Relaxed structures: P63/mmc MnAs(10-10) on I4/mmm Mn3Ga(001)

2 cells of MnAs(10-10) on 3 of Mn3Ga(001), with [1-210] along [100]; the film is strained by +1.8% and +0.3% in the plane and −1.1% along its normal. The learned potential PET-MAD placed the film on the substrate, for up to three pairs of terminations. DFT then relaxed up to 6 Å on each side of the interface, with the rest of the substrate held and the rest of the film rigid, and the same atoms of each slab alone.

The interface (16 As, 12 Ga and 52 Mn atoms), relaxed in r2SCAN+rVV10:
80
Lattice="3.8025 0 0 0 11.4075 0 0 0 40.32" pbc="T T F"
Mn 0 0 6.968
Ga 1.901 1.901 6.968
Mn 0 3.803 6.968
Ga 1.901 5.704 6.968
Mn 0 7.605 6.968
Ga 1.901 9.506 6.968
Mn 1.901 0 8.787
Mn 0 1.901 8.787
Mn 1.901 3.803 8.787
Mn 0 5.704 8.787
Mn 1.901 7.605 8.787
Mn 0 9.506 8.787
Ga 0 0 10.607
Mn 1.901 1.901 10.607
Ga 0 3.803 10.607
Mn 1.901 5.704 10.607
Ga 0 7.605 10.607
Mn 1.901 9.506 10.607
Mn 1.901 0 12.427
Mn 0 1.901 12.427
Mn 1.901 3.803 12.427
Mn 0 5.704 12.427
Mn 1.901 7.605 12.427
Mn 0 9.506 12.427
Mn 0 0 14.247
Ga 1.901 1.901 14.247
Mn 0 3.803 14.247
Ga 1.901 5.704 14.247
Mn 0 7.605 14.247
Ga 1.901 9.506 14.247
Mn 0.004 1.902 16.01
Mn 1.905 3.835 16.015
Mn 1.905 11.375 16.015
Mn 0.001 5.736 16.05
Mn 1.902 7.605 16.091
Mn 0.001 9.474 16.05
Mn 1.913 1.902 17.721
Ga 0.01 3.807 17.758
Ga 0.01 11.403 17.758
Mn 1.903 5.741 17.907
Mn 1.903 9.468 17.907
Ga 0.004 7.605 17.97
Mn 1.921 0.143 19.52
Mn 1.921 3.659 19.521
Mn 0.02 1.901 19.712
Mn 3.793 5.604 19.752
Mn 3.793 9.606 19.753
Mn 1.875 7.604 20.226
As 1.861 5.109 21.446
As 1.861 10.104 21.447
Mn 3.716 0.438 22.255
Mn 3.716 3.368 22.256
Mn 3.758 6.256 22.6
Mn 3.758 8.958 22.603
As 1.821 1.903 23.324
As 1.856 7.606 23.539
As 3.745 4.696 24.554
As 3.745 10.519 24.555
Mn 1.843 0.508 25.552
Mn 1.843 3.299 25.551
Mn 1.843 6.155 25.618
Mn 1.843 9.06 25.618
As 3.745 1.903 26.654
As 3.745 7.607 26.654
As 1.844 4.755 27.72
As 1.844 10.459 27.72
Mn 3.745 0.478 28.786
Mn 3.745 3.329 28.786
Mn 3.745 6.181 28.786
Mn 3.745 9.033 28.786
As 1.844 1.903 29.852
As 1.844 7.607 29.852
As 3.745 4.755 30.918
As 3.745 10.459 30.918
Mn 1.844 0.478 31.984
Mn 1.844 3.329 31.984
Mn 1.844 6.181 31.984
Mn 1.844 9.033 31.984
As 3.745 1.903 33.05
As 3.745 7.607 33.05

The strained slab of P63/mmc MnAs(10-10) alone (16 As and 16 Mn atoms), relaxed in r2SCAN+rVV10:
32
Lattice="3.8025 0 0 0 11.4075 0 0 0 25.6" pbc="T T F"
As 1.097 4.759 6.964
As 1.097 10.462 6.964
Mn 2.999 0.417 8.05
Mn 2.999 6.121 8.05
Mn 2.999 3.397 8.052
Mn 2.999 9.101 8.052
As 1.097 1.907 8.955
As 1.097 7.611 8.955
As 2.998 4.76 10.221
As 2.998 10.464 10.221
Mn 1.097 0.496 11.192
Mn 1.097 3.32 11.191
Mn 1.097 6.199 11.192
Mn 1.097 9.023 11.191
As 2.998 1.908 12.267
As 2.998 7.612 12.267
As 1.097 4.76 13.333
As 1.097 10.463 13.333
Mn 2.998 0.482 14.399
Mn 2.998 3.334 14.399
Mn 2.998 6.186 14.399
Mn 2.998 9.037 14.399
As 1.097 1.908 15.465
As 1.097 7.612 15.465
As 2.998 4.76 16.531
As 2.998 10.463 16.531
Mn 1.097 0.482 17.597
Mn 1.097 3.334 17.597
Mn 1.097 6.186 17.597
Mn 1.097 9.037 17.597
As 2.998 1.908 18.663
As 2.998 7.612 18.663

The interface (16 As, 12 Ga and 52 Mn atoms), relaxed in r2SCAN+rVV10:
80
Lattice="3.8025 0 0 0 11.4075 0 0 0 40.32" pbc="T T F"
Mn 1.901 0 6.913
Mn 0 1.901 6.913
Mn 1.901 3.803 6.913
Mn 0 5.704 6.913
Mn 1.901 7.605 6.913
Mn 0 9.506 6.913
Ga 0 0 8.733
Mn 1.901 1.901 8.733
Ga 0 3.803 8.733
Mn 1.901 5.704 8.733
Ga 0 7.605 8.733
Mn 1.901 9.506 8.733
Mn 1.901 0 10.552
Mn 0 1.901 10.552
Mn 1.901 3.803 10.552
Mn 0 5.704 10.552
Mn 1.901 7.605 10.552
Mn 0 9.506 10.552
Mn 0 0 12.372
Ga 1.901 1.901 12.372
Mn 0 3.803 12.372
Ga 1.901 5.704 12.372
Mn 0 7.605 12.372
Ga 1.901 9.506 12.372
Mn 1.901 0 14.192
Mn 0 1.901 14.192
Mn 1.901 3.803 14.192
Mn 0 5.704 14.192
Mn 1.901 7.605 14.192
Mn 0 9.506 14.192
Ga 0.001 0 16.037
Mn 1.901 1.891 16.007
Ga 3.795 3.799 15.984
Mn 1.89 5.704 15.98
Ga 3.795 7.609 15.984
Mn 1.901 9.516 16.008
Mn 0 1.903 17.799
Mn 1.883 3.842 17.777
Mn 3.783 5.704 17.767
Mn 1.883 7.567 17.778
Mn 0.001 9.505 17.801
Mn 1.904 0 17.896
Ga 1.896 1.926 19.513
Mn 3.773 3.908 19.522
Mn 3.774 7.499 19.521
Ga 1.897 9.483 19.516
Ga 1.856 5.702 19.73
Mn 0.033 0.001 20.041
As 3.519 2.609 21.5
As 3.516 8.788 21.504
Mn 1.666 4.297 22.175
Mn 1.664 7.103 22.178
Mn 1.602 1.353 22.492
Mn 1.601 10.048 22.49
As 3.561 5.7 23.339
As 3.508 11.403 23.499
As 1.619 2.898 24.495
As 1.618 8.504 24.496
Mn 3.522 4.289 25.523
Mn 3.522 7.112 25.523
Mn 3.524 1.443 25.57
Mn 3.523 9.958 25.57
As 1.619 5.701 26.609
As 1.619 11.404 26.609
As 3.521 2.849 27.675
As 3.521 8.553 27.675
Mn 1.619 1.423 28.741
Mn 1.619 4.275 28.741
Mn 1.619 7.127 28.741
Mn 1.619 9.978 28.741
As 3.521 5.701 29.807
As 3.521 11.404 29.807
As 1.619 2.849 30.873
As 1.619 8.553 30.873
Mn 3.521 1.423 31.939
Mn 3.521 4.275 31.939
Mn 3.521 7.127 31.939
Mn 3.521 9.978 31.939
As 1.619 5.701 33.005
As 1.619 11.404 33.005
